Relaxed structures from a DFT study of a free-standing (100) film of 12 cation layers cut from polar orthorhombic (Pca21) HfO2; polar axis c, bare

They can include metastable forms, forms that only their symmetry keeps from distorting, and reference structures, such as a clean host or a free molecule. Many lattices were held, and may come from another functional. Learned potentials proposed many of the starting structures, and made any amorphous part.

A film (24 Hf and 48 O atoms), relaxed in r2SCAN+rVV10:
72
Lattice="5.0147 0 0 0 5.0381 0 0 0 44.9" pbc="T T F"
O 2.483 2.469 6.983
O 0.034 0.127 7.186
Hf 1.299 3.747 7.922
Hf 3.72 1.301 8.102
O 4.792 2.858 8.793
O 2.405 5.014 9.037
O 2.382 2.511 9.566
O 4.758 0.423 9.907
Hf 3.701 3.774 10.502
Hf 1.319 1.276 10.816
O 0.321 3.013 11.403
O 2.676 5.037 11.803
O 2.695 2.526 12.124
O 0.332 0.525 12.579
Hf 1.342 3.778 13.126
Hf 3.684 1.272 13.456
O 4.677 3.063 14.005
O 2.327 0.007 14.485
O 2.317 2.529 14.708
O 4.672 0.559 15.215
Hf 3.682 3.784 15.743
Hf 1.347 1.269 16.08
O 0.363 3.085 16.609
O 2.711 0.008 17.126
O 2.716 2.528 17.308
O 0.365 0.573 17.838
Hf 1.348 3.785 18.357
Hf 3.679 1.268 18.698
O 4.66 3.095 19.219
O 2.313 0.008 19.751
O 2.311 2.527 19.918
O 4.659 0.578 20.454
Hf 3.679 3.786 20.971
Hf 1.349 1.268 21.314
O 0.369 3.097 21.831
O 2.717 0.008 22.368
O 2.717 2.527 22.531
O 0.369 0.578 23.068
Hf 1.349 3.787 23.586
Hf 3.679 1.268 23.929
O 4.659 3.097 24.446
O 2.31 0.009 24.982
O 2.312 2.528 25.149
O 4.659 0.576 25.681
Hf 3.678 3.788 26.201
Hf 1.347 1.267 26.543
O 0.364 3.092 27.062
O 2.715 0.01 27.591
O 2.71 2.528 27.774
O 0.362 0.567 28.29
Hf 1.345 3.789 28.819
Hf 3.681 1.266 29.157
O 4.67 3.08 29.685
O 2.315 0.011 30.192
O 2.325 2.528 30.415
O 4.675 0.546 30.896
Hf 3.682 3.793 31.444
Hf 1.34 1.261 31.774
O 0.33 3.046 32.321
O 2.693 0.01 32.776
O 2.674 2.52 33.097
O 0.319 0.497 33.497
Hf 1.318 3.798 34.084
Hf 3.699 1.258 34.399
O 4.756 2.946 34.993
O 2.381 5.034 35.334
O 2.404 2.499 35.863
O 4.79 0.343 36.108
Hf 3.719 3.823 36.798
Hf 1.298 1.231 36.978
O 0.034 2.651 37.714
O 2.482 4.992 37.917
